Relaxed structures: RhTa on amorphous HfO2

The learned potential PET-MAD made the oxide and the electrode by melting and quenching. DFT then relaxed the atoms toward forces of 0.1 eV/Å.

A periodic stack of oxide and electrode (Hf42O84Rh38Ta38), relaxed in r2SCAN:
202
Lattice="10.5 0 0 0 10.5 0 0 0 26.6168" pbc="T T T"
Hf 5.467 0.313 0.092
Hf 6.954 7.145 0.396
O 1.55 2.21 0.462
O 7.439 9.773 0.566
O 0.626 7.978 1.128
O 5.678 5.904 1.223
O 0.979 4.626 1.281
O 3.817 4.21 1.38
O 3.12 6.683 1.397
O 4.966 9.46 1.606
O 9.383 0.923 1.832
O 6.227 1.247 1.856
Hf 2.231 3.198 2.044
Hf 0.244 9.815 2.043
O 2.162 10.215 2.152
O 7.093 7.7 2.314
Hf 1.173 6.402 2.355
Hf 6.958 9.782 2.63
O 9.738 6.129 2.687
Hf 4.459 5.688 2.827
O 8.988 9.026 3.002
Hf 3.541 9.267 3.195
O 3.306 1.898 3.304
O 0.763 2.494 3.266
Hf 5.263 2.058 3.395
O 2.555 5.115 3.514
Hf 9.255 2.067 3.632
O 5.335 4.06 3.602
O 1.723 7.962 3.648
Hf 8.493 7.089 3.744
O 7.937 3.399 4.026
O 4.444 7.49 3.963
O 5.203 10.395 3.987
O 0.14 0.036 4.133
O 7.806 0.617 4.086
O 6.905 6.095 4.636
Hf 1.707 1.436 4.782
O 7.149 8.727 4.902
O 2.633 10.016 5.01
O 9.852 7.834 5.084
O 0.431 4.959 5.185
Hf 9.039 9.739 5.171
O 5.778 2.157 5.334
Hf 6.522 4.173 5.408
O 10.155 2.119 5.511
Hf 2.363 4.927 5.609
Hf 1.292 8.496 5.606
O 2.501 2.96 5.681
Hf 5.651 7.322 5.658
Hf 6.134 0.163 5.911
O 4.593 5.413 5.862
O 2.148 6.927 6.422
O 8.232 4.546 6.466
O 7.985 0.229 6.646
Hf 10.078 3.845 6.583
O 10.39 9.591 6.76
O 5.505 9.027 6.989
O 1.417 4.588 7.509
Rh 5.551 2.259 7.558
Rh 0.135 1.201 7.909
Ta 4.832 5.277 7.947
Ta 7.596 5.206 8.292
Ta 7.95 1.256 8.397
Ta 1.94 6.475 8.475
Ta 6.112 7.78 8.616
Ta 9.965 9.063 8.683
Rh 9.68 6.593 8.93
Ta 4.944 10.375 8.98
Ta 1.428 3.456 9.12
Rh 2.5 1.129 9.214
Rh 1.855 9.128 9.18
Rh 9.441 3.177 9.399
Ta 4.324 2.704 9.725
Rh 6.743 3.264 9.75
Rh 3.784 7.55 9.879
Rh 7.516 9.973 10.052
Rh 3.265 4.9 10.353
Ta 0.205 0.904 10.484
Ta 5.788 5.758 10.575
Ta 8.087 7.485 10.687
Rh 0.555 5.295 10.804
Ta 1.053 7.777 11.216
Ta 8.438 4.756 11.272
Rh 5.557 0.913 11.351
Ta 3.128 10.384 11.414
Ta 8.015 1.734 11.486
Ta 5.45 8.44 11.482
Rh 9.728 9.483 11.824
Rh 10.309 2.949 12.02
Ta 2.381 3.027 12.107
Ta 5.707 3.51 12.386
Rh 4.084 6.194 12.603
Rh 9.43 6.714 12.805
Rh 2.679 8.291 13.018
Rh 1.446 0.545 13.143
Ta 7.514 9.409 13.082
Ta 6.722 6.172 13.23
Ta 1.156 5.515 13.398
Rh 4.04 1.797 13.554
Rh 4.955 9.848 13.56
Ta 9.434 1.067 13.761
Rh 6.693 1.451 13.924
Ta 8.332 3.834 13.887
Ta 0.254 8.588 14.276
Ta 3.631 4.59 14.397
Rh 0.625 3.255 14.648
Rh 8.152 7.896 14.869
Ta 4.818 7.707 15.082
Rh 2.707 9.672 15.293
Ta 5.949 3.447 15.431
Ta 2.509 1.708 15.486
Ta 9.66 5.76 15.585
Rh 1.753 6.895 15.575
Rh 8.005 10.416 15.706
Rh 0.235 0.39 15.765
Rh 6.952 5.842 15.816
Ta 5.37 0.204 16.001
Ta 8.827 2.726 16.277
Rh 3.859 5.679 16.728
Ta 1.493 4.218 16.814
Rh 9.556 8.537 16.93
Rh 6.699 8.314 17.011
Rh 4.035 2.941 17.135
Rh 3.936 8.502 17.397
Ta 1.459 8.928 17.352
Rh 6.725 1.634 17.643
Ta 9.156 0.46 17.889
Rh 1.305 1.72 17.94
Rh 6.772 4.273 17.921
Ta 3.62 0.537 18.148
Rh 9.676 4.111 18.089
Rh 0.628 6.484 18.064
Ta 8.452 6.468 18.166
Ta 5.517 6.508 18.305
Hf 4.667 3.211 19.654
O 8.792 0.175 19.809
O 4.644 1.01 19.789
O 3.432 4.822 20.128
O 0.83 5.685 20.13
O 8.196 6.964 20.091
O 6.32 9.206 20.118
Hf 6.748 0.567 20.246
Hf 1.591 3.773 20.307
O 5.488 6.748 20.263
Hf 0.156 0.339 20.588
O 0.282 2.302 20.945
O 3.131 2.516 20.996
O 2.05 10.158 20.982
O 5.721 4.17 21.222
Hf 9.829 6.417 21.155
O 10.38 8.674 21.357
Hf 6.828 7.931 21.461
O 7.598 1.837 21.639
O 9.114 4.584 21.695
Hf 4.393 5.765 21.66
Hf 3.577 0.752 21.882
O 5.5 0.607 22.122
Hf 7.382 3.723 22.21
O 2.692 6.709 22.183
Hf 1.765 8.481 22.19
O 1.359 4.009 22.389
O 7.586 9.669 22.423
O 10.106 0.553 22.548
O 8.453 7.289 22.75
O 5.381 7.355 22.819
O 3.482 9.336 22.841
Hf 10.325 2.631 22.962
O 0.348 6.659 22.993
O 3.852 4.674 23.321
Hf 9.387 9.203 23.335
Hf 6.99 0.858 23.56
O 3.066 1.492 23.74
O 5.961 2.747 23.722
Hf 1.857 5.432 23.747
O 8.404 2.58 23.813
O 7.493 4.983 23.845
O 0.971 9.138 23.897
O 10.261 4.359 24.268
Hf 9.199 6.155 24.37
Hf 4.391 8.44 24.383
Hf 4.159 3.084 24.531
O 8.592 0.018 24.65
O 0.66 2.04 24.73
O 5.633 10.004 24.812
O 2.926 6.959 24.979
O 9.483 8.038 25.114
Hf 7.338 3.688 25.39
O 2.557 4.25 25.434
Hf 2.065 0.81 25.612
O 0.604 6.1 25.58
O 2.876 9.432 25.69
O 5.374 4.212 25.783
O 5.406 7.275 25.78
Hf 1.055 8.12 25.754
O 6.919 1.608 25.858
Hf 0.472 3.768 26.108
O 3.967 1.556 26.161
O 8.063 5.705 26.172
Hf 4.026 5.688 26.447
Hf 8.806 0.843 26.472
O 9.077 2.956 26.465
O 0.296 10.257 26.513

A periodic stack of oxide and electrode (Hf42O84Rh38Ta38), relaxed in r2SCAN:
202
Lattice="10.5 0 0 0 10.5 0 0 0 25.9517" pbc="T T T"
O 6.621 9.043 0.066
O 4.511 1.083 0.153
O 9.3 8.129 0.24
Hf 7.556 0.318 0.278
O 3.89 8.942 0.303
O 7.115 2.28 0.616
Hf 2.431 7.4 0.564
O 0.984 5.814 0.742
O 4.523 3.251 1.426
O 9.201 0.157 1.456
O 9.678 3.302 1.598
O 4.087 6.704 1.582
O 7.015 7.161 1.56
Hf 5.388 8.481 1.728
O 2.413 0.795 1.778
Hf 0.32 1.505 1.791
O 1.326 8.545 1.808
O 6.29 10.392 2.108
Hf 9.809 8.629 2.197
Hf 4.443 1.298 2.385
Hf 4.357 4.923 2.488
O 9.444 6.58 2.464
Hf 7.693 3.18 2.55
Hf 0.176 4.846 2.621
O 6.46 4.854 2.591
O 2.311 4.792 2.885
O 4.019 9.595 2.932
O 6.201 2.085 3.294
O 0.404 0.233 3.35
Hf 7.594 6.428 3.375
O 0.807 2.873 3.454
Hf 2.034 9.529 3.511
O 8.368 9.051 3.594
O 5.878 7.804 3.709
O 8.623 1.71 3.787
O 8.639 4.535 3.791
Hf 7.16 0.286 3.974
O 3.519 2.144 3.998
O 0.347 8.237 4.128
O 4.392 4.746 4.446
O 2.931 7.7 4.355
Hf 2.45 3.735 4.731
O 0.481 5.258 4.702
O 5.306 0.204 4.869
Hf 10.389 1.632 4.935
Hf 4.554 8.707 5.052
O 8.459 6.776 5.191
O 2.772 10.109 5.303
Hf 1.47 6.857 5.417
Hf 9.184 8.679 5.612
O 1.625 2.242 5.943
O 7.54 10.006 5.856
O 10.135 10.473 5.863
Hf 3.895 1.16 6.05
Hf 8.954 4.935 6.071
O 9.617 3.031 6.167
O 2.674 5.368 6.236
O 5.194 7.164 6.259
Hf 4.925 5.096 6.423
O 4.073 3.167 6.556
O 6.954 4.814 6.64
O 0.428 8.044 6.566
Rh 3.495 9.562 7.716
Ta 0.558 2.915 7.767
Ta 7.367 10.275 7.804
Rh 10.103 10.089 7.988
Ta 5.29 7.961 8.118
Ta 2.081 5.233 8.235
Ta 0.429 7.563 8.463
Rh 5.236 0.803 8.615
Rh 9.785 5.28 8.564
Ta 7.125 5.591 8.648
Rh 8.276 7.854 8.566
Ta 3.556 3.039 8.66
Rh 7.372 2.487 8.905
Rh 1.887 0.986 9.002
Rh 4.56 5.563 9.097
Rh 2.789 7.681 9.46
Ta 9.54 1.27 9.573
Rh 6.823 9.422 10.145
Ta 0.87 3.452 10.399
Rh 0.284 9.271 10.513
Ta 8.451 4.118 10.617
Ta 4.255 9.641 10.593
Rh 3.949 1.746 10.818
Ta 5.686 4.126 10.936
Rh 0.954 6.171 10.853
Ta 6.256 7.094 11.008
Ta 9.037 7.116 10.965
Ta 6.659 1.354 11.053
Ta 1.649 0.918 11.566
Rh 3.782 6.619 11.582
Ta 3.013 4.231 11.773
Rh 9.572 2.106 11.996
Ta 8.886 10.024 11.989
Ta 2.08 8.459 12.131
Ta 10.022 4.968 12.749
Rh 6.345 9.386 12.746
Rh 7.284 3.237 12.895
Rh 3.733 0.021 13.174
Rh 4.643 2.804 13.248
Rh 5.56 5.354 13.247
Rh 1.241 3.122 13.346
Ta 7.651 7.107 13.491
Rh 1.858 6.068 13.601
Ta 4.572 7.747 13.739
Ta 10.319 7.942 13.73
Rh 0.634 0.29 13.833
Ta 6.055 0.877 14.242
Ta 8.923 1.941 14.438
Rh 8.512 9.799 14.526
Rh 8.482 4.94 14.784
Ta 3.039 1.933 14.952
Ta 2.335 9.194 15.024
Ta 3.672 4.863 15.196
Ta 6.375 3.557 15.527
Ta 0.465 4.763 15.548
Rh 6.133 6.352 15.676
Rh 0.522 2.153 15.869
Ta 6.565 8.836 15.906
Rh 4.542 10.273 16.008
Rh 1.032 7.305 16.058
Ta 8.904 7.092 16.384
Rh 3.881 7.492 16.492
Rh 7.504 1.003 16.55
Ta 10.116 10.003 16.557
Rh 4.489 2.377 16.919
Rh 2.111 0.486 17.02
Ta 8.986 2.967 17.148
Rh 7.605 5.036 17.402
Ta 2.215 3.394 17.48
Rh 4.71 5.121 17.732
Rh 10.244 5.524 17.88
Rh 7.953 9.08 17.926
Ta 2.284 6.016 18.068
Ta 2.432 8.88 18.225
Ta 6.385 7.027 18.432
Rh 0.048 8.281 18.516
O 9.069 2.562 19.067
O 1.852 2.901 19.358
Hf 3.112 1.226 19.548
Hf 7.404 1.268 19.504
O 5.221 1.39 19.644
O 3.497 9.714 19.773
O 7.063 9.763 19.763
O 5.048 4.315 19.944
Hf 8.262 4.675 19.937
O 5.154 7.692 19.982
O 2.301 5.889 20.131
O 7.231 6.414 20.21
O 1.183 0.56 20.29
O 10.28 4.507 20.288
Hf 0.168 2.323 20.367
Hf 4.226 5.966 20.667
Hf 5.365 9.635 20.677
O 7.303 3.1 20.77
O 9.588 7.553 20.862
O 9.089 0.894 20.956
Hf 10.455 9.527 21.021
Hf 0.527 6.149 21.315
Hf 5.309 2.88 21.366
O 3.44 2.076 21.513
O 1.495 8.167 21.47
O 6.259 0.842 21.702
Hf 7.823 7.332 21.972
O 0.764 2.486 22.24
O 4.076 4.466 22.228
O 8.859 5.44 22.161
O 6.12 8.72 22.375
O 8.767 9.327 22.39
O 3.88 7.024 22.508
O 6.436 5.734 22.743
Hf 7.906 0.703 22.79
O 1.438 5.06 22.775
Hf 2.522 3.249 23.033
O 0.547 10.159 23.105
Hf 2.314 8.115 23.283
O 8.804 2.462 23.406
O 6.093 3.002 23.397
Hf 7.777 4.301 23.516
O 0.298 7.172 23.52
O 3.625 9.624 23.745
Hf 4.681 5.634 23.899
Hf 0.206 1.57 24.025
O 8.083 7.703 24.008
O 2.427 1.517 24.12
O 6.51 0.419 24.348
Hf 9.843 8.826 24.336
Hf 5.478 9.119 24.263
O 9.008 0.235 24.675
O 0.809 3.462 24.672
O 3.818 3.903 24.681
Hf 0.54 5.386 24.727
O 2.695 6.501 24.712
O 8.969 5.29 24.944
O 5.568 7.171 24.899
O 6.427 4.788 25.23
O 1.5 8.835 25.161
Hf 5.378 2.829 25.42
Hf 2.689 0.17 25.596
Hf 7.506 6.723 25.628
O 0.75 0.933 25.883

A periodic stack of oxide and electrode (Hf42O84Rh38Ta38), relaxed in r2SCAN:
202
Lattice="10.5 0 0 0 10.5 0 0 0 25.9129" pbc="T T T"
Hf 2.671 7.233 0.193
O 0.248 0.947 0.265
Hf 2.242 0.412 0.369
O 2.107 2.646 0.619
Hf 0.9 4.339 0.728
Hf 5.575 9.55 0.655
O 7.514 2.557 0.818
O 8.976 6.245 1.028
O 6.506 5.424 1.113
Hf 8.975 1.057 1.181
O 6.785 7.968 1.183
O 9.798 3.392 1.354
Hf 10.242 7.693 1.448
O 2.082 9.031 1.358
O 3.989 0.418 1.473
O 4.524 3.156 1.483
O 1.258 6.318 1.581
O 3.875 6.407 1.679
O 9.393 9.509 1.754
Hf 5.881 1.753 1.934
Hf 8.09 4.42 1.98
O 7.058 0.062 2.076
O 4.758 8.741 2.416
O 1.914 4.202 2.493
Hf 5.693 6.888 2.529
O 1.712 0.83 2.595
Hf 2.974 2.524 2.786
O 9.199 1.155 3.23
O 7.078 2.944 3.212
Hf 3.16 9.688 3.192
Hf 2.673 5.891 3.337
O 9.33 5.013 3.624
O 6.802 5.464 3.575
O 9.701 7.711 3.638
Hf 8.311 9.581 3.565
O 4.413 1.189 3.724
O 2.059 7.808 3.709
O 7.096 8.01 3.9
O 3.965 3.994 4.118
Hf 0.504 0.971 4.322
O 4.491 6.494 4.299
O 1.89 2.428 4.568
Hf 8.197 6.494 4.665
O 7.07 0.327 4.839
Hf 7.888 2.181 4.902
O 1.567 5.178 4.91
O 1.787 10.007 4.857
O 4.331 9.327 5.015
O 9.798 9.852 4.989
Hf 5.757 4.575 5.204
Hf 0.719 8.296 5.199
O 9.879 2.432 5.313
Hf 10.242 4.431 5.451
O 5.994 2.594 5.626
O 7.958 4.289 5.621
Hf 5.171 0.63 5.673
Hf 2.845 3.663 5.902
O 9.789 6.478 6.034
O 6.436 6.482 6.136
Hf 4.407 7.624 6.051
O 2.396 7.371 6.309
O 3.668 1.906 6.602
O 4.331 4.858 6.585
O 1.143 3.832 6.955
Rh 8.463 3.485 7.644
Rh 5.611 9.555 7.977
Ta 9.552 6.864 8.053
Rh 0.385 9.302 8.119
Ta 6.62 6.832 8.162
Ta 1.849 7.257 8.223
Rh 6.582 1.628 8.308
Ta 3.977 1.92 8.563
Ta 0.221 3.462 8.609
Rh 5.17 4.503 8.719
Rh 8.19 8.876 8.779
Ta 3.294 9.74 8.894
Rh 4.302 7.32 8.981
Ta 8.989 0.87 9.065
Rh 1.069 1.124 9.326
Ta 7.628 4.119 9.82
Rh 0.3 5.6 9.829
Ta 5.851 0.3 10.316
Rh 8.222 6.516 10.352
Ta 2.702 3.939 10.482
Ta 0.849 9.004 10.538
Rh 5.333 2.777 10.741
Rh 6.219 8.297 10.689
Ta 5.311 5.837 10.948
Rh 2.459 6.681 10.858
Ta 2.85 1.103 11.122
Rh 7.904 1.791 11.19
Rh 0.134 3.107 11.207
Rh 8.665 9.37 11.311
Rh 3.622 9.142 11.363
Ta 10.353 0.654 11.951
Rh 10.251 7.227 12.155
Ta 9.239 4.765 12.327
Rh 6.694 4.407 12.671
Ta 1.544 4.958 12.78
Ta 7.577 7.146 12.908
Rh 4.531 0.719 13.039
Ta 4.302 3.257 12.957
Ta 6.856 10.236 13.005
Rh 3.926 5.806 13.156
Ta 2.091 7.767 13.176
Rh 5.292 8.082 13.185
Rh 1.845 10.213 13.2
Rh 1.808 2.396 13.269
Ta 8.717 2.196 13.559
Ta 9.585 9.078 14.028
Ta 0.058 6.278 14.709
Rh 8.38 4.458 14.898
Rh 3.617 9.032 14.873
Rh 0.122 0.872 15.021
Ta 6.159 2.767 15.05
Ta 5.803 5.63 15.044
Rh 3.139 4.032 15.141
Ta 0.486 3.528 15.165
Rh 7.847 0.49 15.286
Ta 2.768 1.101 15.479
Ta 6.268 8.555 15.499
Rh 8.335 7.037 15.591
Rh 5.3 0.434 15.663
Ta 2.981 6.61 15.843
Rh 1.109 8.885 15.799
Ta 8.977 2.309 16.675
Ta 8.755 9.484 17.022
Rh 1.442 5.028 17.126
Rh 1.423 2.282 17.328
Ta 4.239 4.075 17.317
Rh 6.825 4.438 17.257
Ta 3.523 9.107 17.38
Ta 9.438 4.907 17.452
Rh 4.956 6.95 17.572
Ta 0.168 7.385 17.601
Rh 4.074 1.127 17.881
Ta 6.457 1.925 17.91
Ta 7.504 7.002 17.947
Rh 6.281 9.58 17.915
Ta 0.772 10.404 17.908
O 2.248 9.145 18.926
O 3.757 4.214 19.287
O 9.442 4.469 19.505
O 0.29 7.013 19.642
O 6.733 2.656 19.747
O 7.589 6.728 19.881
O 0.102 10.466 19.856
Hf 3.369 2.369 19.979
Hf 7.472 4.601 20.039
O 1.375 3.077 20.069
Hf 0.831 5.071 20.127
Hf 4.208 6.015 20.099
Hf 6.58 8.456 20.517
Hf 3.434 9.611 20.598
Hf 10.293 8.625 20.711
O 5.623 10.212 20.657
Hf 0.195 1.661 20.919
O 2.339 0.835 20.958
O 5.638 5.134 21.147
O 4.436 7.808 21.121
O 8.783 1.631 21.229
O 2.533 5.667 21.227
O 8.36 9.102 21.256
Hf 6.724 1.353 21.371
O 4.51 1.964 21.62
O 1.652 8.883 21.554
O 8.066 5.154 21.977
O 0.33 4.704 22.105
O 10.377 7.286 22.462
O 6.509 8.037 22.497
O 6.8 2.873 22.654
O 3.843 9.88 22.746
O 0.94 1.805 22.798
Hf 3.026 1.306 22.966
Hf 6.333 4.75 23.116
O 9.944 9.793 23.116
O 6.903 0.417 23.167
Hf 2.001 5.152 23.274
O 3.051 3.51 23.398
Hf 9.406 5.681 23.379
Hf 7.957 9.19 23.449
Hf 4.726 8.17 23.51
Hf 1.116 8.543 23.526
O 2.715 7.153 23.766
Hf 10.222 0.979 24.233
O 5.431 6.287 24.217
O 9.043 2.525 24.315
O 8.623 7.454 24.357
O 1.671 10.34 24.351
O 7.806 5.043 24.505
Hf 7.131 1.974 24.572
O 0.391 4.998 24.639
O 5.654 3.506 24.705
O 6.344 8.741 24.786
O 3.532 1.429 24.894
O 8.456 0.183 25.198
Hf 3.842 3.38 25.455
O 2.744 5.133 25.467
Hf 7.104 6.713 25.522
O 0.728 7.845 25.452
O 3.994 8.651 25.473
O 5.895 0.926 25.882

A periodic stack of oxide and electrode (Hf42O84Rh38Ta38), relaxed in r2SCAN:
202
Lattice="10.5 0 0 0 10.5 0 0 0 26.6256" pbc="T T T"
Hf 5.834 4.146 0.044
O 9.27 8.131 0.145
O 9.729 0.181 0.201
O 5.054 0.122 0.408
Hf 3.428 6.838 0.432
O 1.548 1.502 0.618
Hf 3.587 1.698 0.622
Hf 7.589 6.962 0.689
O 8.842 2.734 0.862
O 9.337 5.746 0.949
O 7.435 9.941 1.215
O 1.68 6.148 1.317
O 5.65 2.546 1.518
O 4.179 5.385 1.7
O 5.79 7.481 1.673
O 3.398 8.549 1.658
O 6.992 5.075 1.756
Hf 7.473 1.477 1.874
O 0.94 9.404 1.855
Hf 5.294 9.475 2.019
O 3.136 3.068 2.129
Hf 9.409 9.303 2.072
Hf 9.074 4.309 2.277
O 3.614 0.56 2.518
O 0.459 3.581 2.628
O 8.259 7.652 2.584
Hf 2.303 4.863 2.727
O 8.95 0.536 2.984
Hf 5.607 5.661 3.131
O 7.886 2.934 3.203
O 6.103 0.64 3.275
Hf 2.374 9.646 3.314
Hf 4.529 2.32 3.528
O 4.589 9.164 3.992
O 1.298 0.623 4.135
O 3.643 5.955 4.117
O 9.819 8.901 4.074
O 5.764 3.908 4.228
O 8.799 5.289 4.194
Hf 0.958 2.531 4.33
O 1.136 5.307 4.367
O 2.899 3.373 4.493
O 6.189 6.954 4.571
Hf 8.27 7.553 4.568
Hf 9.113 0.198 5.037
O 9.582 2.235 4.991
O 2.295 8.451 5.107
Hf 7.68 3.222 5.194
O 7.52 9.319 5.161
O 4.437 1.378 5.261
Hf 4.25 7.603 5.288
Hf 5.772 10.49 5.397
O 7.321 1.337 5.674
Hf 10.161 5.253 5.876
Hf 2.683 4.849 5.953
O 0.94 3.586 6.122
O 9.562 7.192 6.124
O 10.287 9.999 6.48
O 8.587 4.237 6.629
Hf 0.834 8.261 6.618
O 4.858 9.026 6.602
O 4.239 6.079 6.661
O 1.374 6.204 6.723
Rh 1.393 2.575 7.895
Ta 4.734 5.245 8.412
Rh 6.979 10.438 8.447
Rh 10.045 0.238 8.479
Ta 4.329 9.15 8.523
Ta 3.799 2.739 8.602
Rh 9.293 3.858 8.796
Ta 2.301 0.525 9.098
Rh 1.989 5.055 9.104
Rh 8.022 6.477 9.196
Rh 1.477 8.611 9.218
Rh 6.385 3.431 9.443
Ta 8.311 1.578 9.735
Ta 10.357 6.253 9.959
Rh 6.135 8.39 9.952
Ta 8.974 9.03 10.044
Ta 5.21 0.59 10.236
Ta 3.305 7.05 10.215
Ta 0.697 2.933 10.31
Ta 6 5.912 10.745
Rh 0.54 0.208 11.007
Ta 3.744 4.171 10.991
Ta 8.474 4.407 11.206
Rh 3.103 1.731 11.295
Rh 0.564 7.912 11.717
Ta 2.732 9.453 11.777
Ta 6.227 2.606 11.917
Rh 1.228 5.097 11.86
Rh 8.124 7.331 11.905
Rh 7.34 10.102 11.86
Rh 9.071 1.79 12.097
Ta 5.344 8.439 12.396
Rh 4.808 0.457 13.072
Ta 3.057 6.546 13.08
Ta 9.757 9.846 13.066
Ta 5.96 5.296 13.276
Ta 0.333 3.259 13.385
Ta 9.673 6.013 13.392
Rh 1.617 0.957 13.46
Ta 3.277 3.329 13.578
Rh 8.201 3.636 13.807
Ta 7.331 0.888 14.268
Ta 7.686 7.968 14.37
Rh 0.615 8.155 14.402
Rh 5.631 2.965 14.548
Ta 3.338 9.065 14.512
Rh 1.553 5.409 14.871
Rh 5.109 7.21 14.915
Rh 9.743 1.472 14.959
Rh 3.598 1.05 15.368
Rh 5.877 9.708 15.489
Ta 7.383 5.268 15.593
Ta 1.094 10.375 15.737
Ta 4.003 5.068 15.777
Rh 9.92 4.087 15.951
Ta 1.872 2.999 16.085
Ta 9.771 6.76 16.182
Rh 8.89 9.55 16.183
Rh 7.624 2.662 16.512
Rh 2.001 7.754 16.641
Ta 5.074 2.26 17.013
Ta 6.648 7.486 17.203
Ta 4.007 9.485 17.258
Ta 9.723 1.499 17.595
Ta 7.054 0.102 17.718
Rh 6.065 4.767 17.701
Rh 4.162 6.732 17.724
Rh 2.05 1.02 17.845
Ta 1.468 5.625 18.019
Ta 0.482 8.96 18.079
Rh 3.368 3.758 18.168
Ta 8.73 4.514 18.269
Rh 8.988 7.211 18.448
Rh 0.612 3.283 18.575
Rh 4.698 0.788 18.946
O 8.255 0.992 19.016
Rh 5.926 8.869 19.098
O 1.608 6.035 19.973
O 0.974 9.136 19.985
O 8.142 4.041 20.055
Hf 4.235 6.143 20.26
Hf 1.294 0.695 20.497
O 3.37 4.36 20.715
Hf 8.355 2.113 20.779
O 6.021 5.706 20.818
O 3.657 0.55 20.909
Hf 0.252 7.297 20.899
O 9.819 0.611 21.008
O 3.861 7.914 21.051
O 6.482 9.484 21.126
Hf 4.27 2.624 21.193
Hf 1.224 4.076 21.156
O 8.745 7.613 21.195
O 6.259 2.367 21.287
Hf 7.874 5.563 21.53
O 10.058 5.404 21.631
O 2.25 2.315 21.765
Hf 4.581 9.512 21.831
O 10.163 2.85 22.067
O 1.22 0.132 22.472
Hf 7.659 8.688 22.49
O 7.943 1.189 22.596
O 1.146 7.675 22.551
O 7.946 4.113 22.906
Hf 9.907 0.883 23.123
O 4.604 3.433 23.126
O 1.543 4.687 23.116
O 7.185 6.801 23.079
O 4.008 6.295 23.425
O 4.739 0.902 23.48
O 5.789 8.801 23.48
O 3.301 9.386 23.516
Hf 6.46 2.256 23.558
Hf 2.531 1.014 23.694
Hf 9.963 4.323 23.71
O 8.94 9.574 23.831
Hf 2.49 7.559 23.938
Hf 3.218 4.349 24.398
O 9.797 6.194 24.45
O 9.453 2.39 24.499
Hf 5.743 6.834 24.544
O 2.031 2.677 24.587
O 0.671 0.542 24.818
O 6.813 0.5 24.998
Hf 4.975 9.948 25.054
O 6.665 3.141 25.287
O 2.217 5.988 25.41
O 4.211 8.036 25.533
O 3.087 0.264 25.654
O 1.382 8.215 25.681
Hf 8.199 9.759 25.738
O 0.207 4.257 25.829
O 4.598 5.515 25.751
O 6.983 5.761 25.84
O 6.788 8.317 25.778
O 4.062 3.175 26.036
Hf 10.464 2.342 26.221
Hf 0.21 6.357 26.15
Hf 1.249 10.043 26.482
